Relaxed point defects in Nb3Ga2 (P4/mbm)

Each is one defect in a periodic cell, named by the atoms that it adds and removes. Nearby atoms may have rearranged, and its site needn't be the most stable one. Unless it was free, the lattice is the bulk crystal's, which may come from another functional.

Po in place of one Ga atom (Ga23Nb36Po), relaxed in r2SCAN:
60
Lattice="6.9039 6.9039 0 -6.9039 6.9039 0 0 0 10.534" pbc="T T T"
Ga 0.863 2.572 0
Nb -3.461 3.469 0
Ga -0.88 4.315 0
Ga -4.329 6.027 0
Po 2.565 6.017 0
Nb -6.887 6.895 0
Nb -0.093 6.928 0
Ga -2.61 7.746 0
Ga 4.448 7.9 0
Ga 0.86 9.485 0
Nb -3.428 10.263 0
Ga -0.871 11.215 0
Nb -1.177 2.275 1.799
Nb 1.139 4.591 1.837
Nb -2.241 5.687 1.76
Nb 4.756 5.733 1.792
Nb -4.669 8.115 1.76
Nb 2.281 8.208 1.792
Nb -1.222 9.134 1.752
Nb 1.202 11.558 1.759
Nb 3.448 3.447 3.516
Ga -4.325 6.03 3.503
Ga 2.59 6.042 3.517
Nb -0.005 6.9 3.516
Ga -2.589 7.767 3.506
Ga 4.328 7.78 3.526
Ga 0.852 9.487 3.531
Nb 3.443 10.356 3.516
Ga -0.869 11.208 3.531
Nb 0 13.799 3.516
Ga 0.87 2.563 3.556
Ga -0.889 4.321 3.556
Nb -1.219 2.233 5.267
Nb 1.221 4.673 5.267
Nb -2.266 5.706 5.267
Nb 4.661 5.69 5.267
Nb -4.65 8.09 5.267
Nb 2.238 8.113 5.267
Nb -1.225 9.131 5.267
Nb 1.214 11.57 5.267
Ga 0.87 2.563 6.978
Nb 3.448 3.447 7.018
Ga -0.889 4.321 6.978
Ga -4.325 6.03 7.031
Ga 2.59 6.042 7.017
Nb -0.005 6.9 7.018
Ga -2.589 7.767 7.028
Ga 4.328 7.78 7.008
Ga 0.852 9.487 7.003
Nb 3.443 10.356 7.018
Ga -0.869 11.208 7.003
Nb 0 13.799 7.018
Nb -1.177 2.275 8.735
Nb 1.139 4.591 8.697
Nb 4.756 5.733 8.742
Nb 2.281 8.208 8.742
Nb -2.241 5.687 8.774
Nb -4.669 8.115 8.774
Nb -1.222 9.134 8.782
Nb 1.202 11.558 8.775
